Relaxed structures: P-3m1 SnSe2(0001) on Ibam SiSe2(100)

9 cells of SnSe2(0001) on 2 of SiSe2(100), with [2-1-10] along [01-1]; the film is strained by +1.7% and −3.2% in the plane and +1.4% along its normal. The learned potential PET-MAD placed the film on the substrate, for up to three pairs of terminations. DFT then relaxed up to 6 Å on each side of the interface, with the rest of the substrate held and the rest of the film rigid, and the same atoms of each slab alone.

The interface (120 Se, 24 Si and 36 Sn atoms), relaxed in r2SCAN+rVV10:
180
Lattice="5.8508 9.6415 0 -5.8508 9.6415 0 0 0 56" pbc="T T F"
Se 0.01 3.614 6.601
Se -2.918 6.03 6.619
Se 2.932 6.03 6.619
Se 0.01 13.256 6.601
Si -1.452 4.814 7.873
Si 1.473 4.811 7.875
Si -1.452 14.456 7.873
Si 1.473 14.452 7.875
Se 0.011 6.028 9.133
Se -2.913 13.224 9.119
Se 2.938 13.224 9.119
Se 0.011 15.669 9.133
Se -0.002 1.191 9.671
Se -2.926 8.455 9.667
Se 2.924 8.455 9.667
Se -0.002 10.833 9.671
Si -4.389 9.642 10.954
Si -1.464 9.641 10.955
Si 1.462 9.642 10.954
Si 4.387 9.641 10.955
Se 0 8.445 12.231
Se -2.925 10.838 12.231
Se 2.925 10.838 12.231
Se 0 18.087 12.231
Se 0 3.625 12.669
Se -2.925 6.017 12.669
Se 2.925 6.017 12.669
Se 0 13.266 12.669
Si -1.463 4.821 13.952
Si 1.463 4.821 13.952
Si -1.463 14.462 13.952
Si 1.463 14.462 13.952
Se 0 6.017 15.235
Se -2.925 13.266 15.235
Se 2.925 13.266 15.235
Se 0 15.659 15.235
Se 0 1.196 15.673
Se -2.925 8.445 15.673
Se 2.925 8.445 15.673
Se 0 10.838 15.673
Si -4.388 9.642 16.956
Si -1.463 9.642 16.956
Si 1.463 9.642 16.956
Si 4.388 9.642 16.956
Se 0 8.445 18.238
Se -2.925 10.838 18.238
Se 2.925 10.838 18.238
Se 0 18.087 18.238
Se 0 3.625 18.677
Se -2.925 6.017 18.677
Se 2.925 6.017 18.677
Se 0 13.266 18.677
Si -1.465 4.819 19.953
Si 1.461 4.822 19.956
Si -1.463 14.461 19.955
Si 1.463 14.461 19.953
Se -0.005 6.012 21.235
Se -2.926 13.278 21.243
Se 2.925 13.273 21.235
Se 0.001 15.652 21.235
Se 2.913 8.501 21.69
Se 0.058 1.248 21.794
Se -2.935 8.361 21.835
Se -0.082 10.891 21.792
Si 1.454 9.693 22.979
Si 4.372 9.693 22.979
Si -4.404 9.601 23.072
Si -1.47 9.603 23.072
Se 0.069 8.401 24.246
Se 2.911 10.969 24.173
Se -0.092 18.04 24.244
Se -2.938 10.761 24.377
Se -0.989 3.24 27.481
Se -2.945 6.489 27.479
Se 0.967 6.473 27.5
Se 2.906 9.647 27.525
Se -4.896 9.686 27.532
Se -0.991 9.688 27.531
Se -2.942 12.904 27.513
Se 0.952 12.882 27.48
Se -1.001 16.116 27.497
Sn -0.992 5.396 29.048
Sn 0.958 15.038 29.048
Sn 0.96 2.184 29.096
Sn 2.91 5.396 29.09
Sn -2.941 8.616 29.1
Sn 0.96 8.605 29.11
Sn 4.856 8.604 29.11
Sn -0.992 11.826 29.097
Sn 2.909 11.819 29.066
Se 2.906 13.975 30.629
Se 0.944 4.333 30.659
Se -0.998 7.526 30.665
Se 2.905 7.525 30.687
Se -2.945 10.761 30.682
Se 0.966 10.763 30.67
Se 4.848 10.763 30.67
Se -0.981 13.975 30.659
Se 0.961 17.169 30.663
Se -1 3.287 33.707
Se -2.951 6.5 33.707
Se 0.95 6.5 33.707
Se -4.901 9.714 33.707
Se -1 9.714 33.707
Se 2.9 9.714 33.707
Se -2.951 12.928 33.707
Se 0.95 12.928 33.707
Se -1 16.142 33.707
Sn 0.947 2.215 35.297
Sn -1.003 5.429 35.297
Sn 2.897 5.429 35.297
Sn -2.953 8.643 35.297
Sn 0.947 8.643 35.297
Sn 4.848 8.643 35.297
Sn -1.003 11.856 35.297
Sn 2.897 11.856 35.297
Sn 0.947 15.07 35.297
Se 0.948 4.354 36.883
Se -1.002 7.568 36.883
Se 2.898 7.568 36.883
Se -2.952 10.782 36.883
Se 0.948 10.782 36.883
Se 4.849 10.782 36.883
Se -1.002 13.996 36.883
Se 2.898 13.996 36.883
Se 0.948 17.21 36.883
Se -1 3.287 40.016
Se -2.951 6.5 40.016
Se 0.95 6.5 40.016
Se -4.901 9.714 40.016
Se -1 9.714 40.016
Se 2.9 9.714 40.016
Se -2.951 12.928 40.016
Se 0.95 12.928 40.016
Se -1 16.142 40.016
Sn 0.947 2.215 41.606
Sn -1.003 5.429 41.606
Sn 2.897 5.429 41.606
Sn -2.953 8.643 41.606
Sn 0.947 8.643 41.606
Sn 4.848 8.643 41.606
Sn -1.003 11.856 41.606
Sn 2.897 11.856 41.606
Sn 0.947 15.07 41.606
Se 0.948 4.354 43.191
Se -1.002 7.568 43.191
Se 2.898 7.568 43.191
Se -2.952 10.782 43.191
Se 0.948 10.782 43.191
Se 4.849 10.782 43.191
Se -1.002 13.996 43.191
Se 2.898 13.996 43.191
Se 0.948 17.21 43.191
Se -0.992 3.309 46.238
Se -2.942 6.523 46.238
Se 0.958 6.523 46.238
Se -4.892 9.737 46.238
Se -0.992 9.737 46.238
Se 2.909 9.737 46.238
Se -2.942 12.951 46.238
Se 0.958 12.951 46.238
Se -0.992 16.164 46.238
Sn 0.957 2.239 47.823
Sn -0.993 5.453 47.823
Sn 2.907 5.453 47.823
Sn -2.943 8.667 47.823
Sn 0.957 8.667 47.823
Sn 4.857 8.667 47.823
Sn -0.993 11.881 47.823
Sn 2.907 11.881 47.823
Sn 0.957 15.095 47.823
Se 0.956 4.384 49.399
Se -0.995 7.598 49.399
Se 2.906 7.598 49.399
Se -2.945 10.812 49.399
Se 0.956 10.812 49.399
Se 4.856 10.812 49.399
Se -0.995 14.025 49.399
Se 2.906 14.025 49.399
Se 0.955 17.239 49.399

The strained slab of P-3m1 SnSe2(0001) alone (72 Se and 36 Sn atoms), relaxed in r2SCAN+rVV10:
108
Lattice="5.8508 9.6415 0 -5.8508 9.6415 0 0 0 35.84" pbc="T T F"
Se -0.993 3.26 6.972
Se -2.943 6.475 6.972
Se 0.958 6.477 6.971
Se -4.894 9.687 6.972
Se -0.995 9.688 6.97
Se 2.909 9.688 6.971
Se -2.946 12.902 6.971
Se 0.957 12.9 6.971
Se -0.993 16.115 6.973
Sn -0.991 5.405 8.55
Sn -2.942 8.618 8.55
Sn -0.994 11.832 8.549
Sn 0.957 2.19 8.55
Sn 2.907 5.405 8.55
Sn 0.958 8.62 8.55
Sn 4.86 8.618 8.551
Sn 2.909 11.832 8.55
Sn 0.96 15.046 8.55
Se 0.955 4.335 10.133
Se -0.994 7.551 10.133
Se 2.906 7.551 10.132
Se -2.945 10.761 10.131
Se 0.954 10.764 10.132
Se 4.855 10.762 10.133
Se -0.995 13.977 10.133
Se 2.908 13.977 10.133
Se 0.956 17.191 10.133
Se -1 3.287 13.178
Se -2.951 6.5 13.178
Se 0.95 6.5 13.178
Se -4.901 9.714 13.178
Se -1 9.714 13.178
Se 2.9 9.714 13.178
Se -2.951 12.928 13.178
Se 0.95 12.928 13.178
Se -1 16.142 13.178
Sn 0.947 2.215 14.768
Sn -1.003 5.429 14.768
Sn 2.897 5.429 14.768
Sn -2.953 8.643 14.768
Sn 0.947 8.643 14.768
Sn 4.848 8.643 14.768
Sn -1.003 11.856 14.768
Sn 2.897 11.856 14.768
Sn 0.947 15.07 14.768
Se 0.948 4.354 16.354
Se -1.002 7.568 16.354
Se 2.898 7.568 16.354
Se -2.952 10.782 16.354
Se 0.948 10.782 16.354
Se 4.849 10.782 16.354
Se -1.002 13.996 16.354
Se 2.898 13.996 16.354
Se 0.948 17.21 16.354
Se -1 3.287 19.487
Se -2.951 6.5 19.487
Se 0.95 6.5 19.487
Se -4.901 9.714 19.487
Se -1 9.714 19.487
Se 2.9 9.714 19.487
Se -2.951 12.928 19.487
Se 0.95 12.928 19.487
Se -1 16.142 19.487
Sn 0.947 2.215 21.077
Sn -1.003 5.429 21.077
Sn 2.897 5.429 21.077
Sn -2.953 8.643 21.077
Sn 0.947 8.643 21.077
Sn 4.848 8.643 21.077
Sn -1.003 11.856 21.077
Sn 2.897 11.856 21.077
Sn 0.947 15.07 21.077
Se 0.948 4.354 22.662
Se -1.002 7.568 22.662
Se 2.898 7.568 22.662
Se -2.952 10.782 22.662
Se 0.948 10.782 22.662
Se 4.849 10.782 22.662
Se -1.002 13.996 22.662
Se 2.898 13.996 22.662
Se 0.948 17.21 22.662
Se -0.992 3.309 25.709
Se -2.942 6.523 25.709
Se 0.958 6.523 25.709
Se -4.892 9.737 25.709
Se -0.992 9.737 25.709
Se 2.909 9.737 25.709
Se -2.942 12.951 25.709
Se 0.958 12.951 25.709
Se -0.992 16.164 25.709
Sn 0.957 2.239 27.294
Sn -0.993 5.453 27.294
Sn 2.907 5.453 27.294
Sn -2.943 8.667 27.294
Sn 0.957 8.667 27.294
Sn 4.857 8.667 27.294
Sn -0.993 11.881 27.294
Sn 2.907 11.881 27.294
Sn 0.957 15.095 27.294
Se 0.956 4.384 28.87
Se -0.995 7.598 28.87
Se 2.906 7.598 28.87
Se -2.945 10.812 28.87
Se 0.956 10.812 28.87
Se 4.856 10.812 28.87
Se -0.995 14.025 28.87
Se 2.906 14.025 28.87
Se 0.955 17.239 28.87
